Relaxed structures: Sr11Ca

One point defect at a time was put into Sr11Ca: Sr vacancy (site 2 of 5); Sr interstitial. The perfect cell has 24 atoms. Its lattice was held, and the atoms relaxed.

Sr11Ca (P4/mmm), relaxed in r2SCAN (VASP):
{"group": "P4/mmm", "cell": {"a": 6.069, "c": 18.093}, "sites": [["Ca", "1c", 0.5, 0.5, 0], ["Sr", "1a", 0, 0, 0], ["Sr", "2e", 0, 0.5, 0.5], ["Sr", "2g", 0, 0, 0.3302], ["Sr", "2h", 0.5, 0.5, 0.3307], ["Sr", "4i", 0, 0.5, 0.161]]}

Sr11Ca (P4/mmm), relaxed in PBEsol (GPAW):
{"group": "P4/mmm", "cell": {"a": 5.89, "c": 17.604}, "sites": [["Ca", "1c", 0.5, 0.5, 0], ["Sr", "1a", 0, 0, 0], ["Sr", "2e", 0, 0.5, 0.5], ["Sr", "2g", 0, 0, 0.3305], ["Sr", "2h", 0.5, 0.5, 0.3309], ["Sr", "4i", 0, 0.5, 0.1615]]}

A neutral Sr vacancy (site 2 of 5) in Sr11Ca (P4/mmm), 24-atom cell, relaxed in r2SCAN (VASP):
{"group": "Fmmm", "cell": {"a": 12.138, "b": 12.138, "c": 36.186}, "sites": [["Ca", "8c", 0, 0.25, 0.25], ["Sr", "4b", 0, 0, 0.5], ["Sr", "8d", 0.25, 0, 0.25], ["Sr", "8e", 0.25, 0.25, 0], ["Sr", "8i", 0, 0, 0.1698], ["Sr", "8i", 0, 0, 0.3308], ["Sr", "16j", 0.25, 0.25, 0.1685], ["Sr", "16m", 0, 0.2499, 0.0839], ["Sr", "16n", 0.2499, 0, 0.4158]]}

A neutral Sr vacancy (site 2 of 5) in Sr11Ca (P4/mmm), 24-atom cell, relaxed in PBEsol (GPAW):
{"group": "Fmmm", "cell": {"a": 11.78, "b": 11.78, "c": 35.208}, "sites": [["Ca", "8c", 0, 0.25, 0.25], ["Sr", "4b", 0, 0, 0.5], ["Sr", "8d", 0.25, 0, 0.25], ["Sr", "8e", 0.25, 0.25, 0], ["Sr", "8i", 0, 0, 0.1693], ["Sr", "8i", 0, 0, 0.3314], ["Sr", "16j", 0.25, 0.25, 0.1681], ["Sr", "16m", 0, 0.2494, 0.0834], ["Sr", "16n", 0.2492, 0, 0.0835]]}

A neutral Sr interstitial in Sr11Ca (P4/mmm), 24-atom cell, relaxed in r2SCAN (VASP):
25
Lattice="-6.0688 6.0688 0 -6.0688 -6.0688 0 6.0688 0 18.0929" pbc="T T T"
Sr -6.07 -0.442 0.184
Sr -6.07 3.023 2.669
Sr -9.119 0.028 2.777
Sr -3.02 0.028 2.777
Sr -6.07 -3.089 2.923
Sr -0.001 0.132 5.708
Sr -3.042 -2.913 5.765
Sr -6.07 0.134 5.831
Sr -3.029 3.156 5.765
Sr -0.001 -2.63 8.568
Sr -3.135 -5.863 8.746
Sr -2.936 0.206 8.746
Sr -6.07 -2.816 8.885
Sr -6.07 0.733 11.07
Sr -2.929 -2.832 11.816
Sr -3.142 3.237 11.816
Sr -0.001 0.288 12.011
Sr -0.001 4.495 13.562
Sr -0.001 -3.101 14.912
Sr -2.928 0.052 15.08
Sr 2.926 0.052 15.08
Sr -0.001 2.396 16.17
Sr -6.07 0.023 17.911
Ca -2.91 -3.061 18.066
Ca 2.908 -3.061 18.066

A neutral Sr interstitial in Sr11Ca (P4/mmm), 24-atom cell, relaxed in PBEsol (GPAW):
25
Lattice="-5.8902 5.8902 0 -5.8902 -5.8902 0 5.8902 0 17.6042" pbc="T T T"
Sr -5.891 -0.415 0.181
Sr -5.891 2.928 2.609
Sr -8.853 0.023 2.718
Sr -2.929 0.023 2.718
Sr -5.891 -2.998 2.845
Sr -2.952 -2.827 5.609
Sr -0.001 0.131 5.561
Sr -2.94 3.063 5.609
Sr -5.891 0.13 5.672
Sr -0.001 -2.553 8.331
Sr -3.043 -5.686 8.504
Sr -2.849 0.205 8.504
Sr -5.891 -2.721 8.639
Sr -5.891 0.713 10.755
Sr -2.84 -2.743 11.495
Sr -3.052 3.147 11.495
Sr -0.001 0.296 11.682
Sr -0.001 4.382 13.192
Sr -0.001 -3.026 14.508
Sr -2.834 0.041 14.674
Sr 2.832 0.041 14.674
Sr -0.001 2.331 15.712
Sr -5.891 0 17.434
Ca -2.823 -2.981 17.584
Ca 2.821 -2.981 17.584
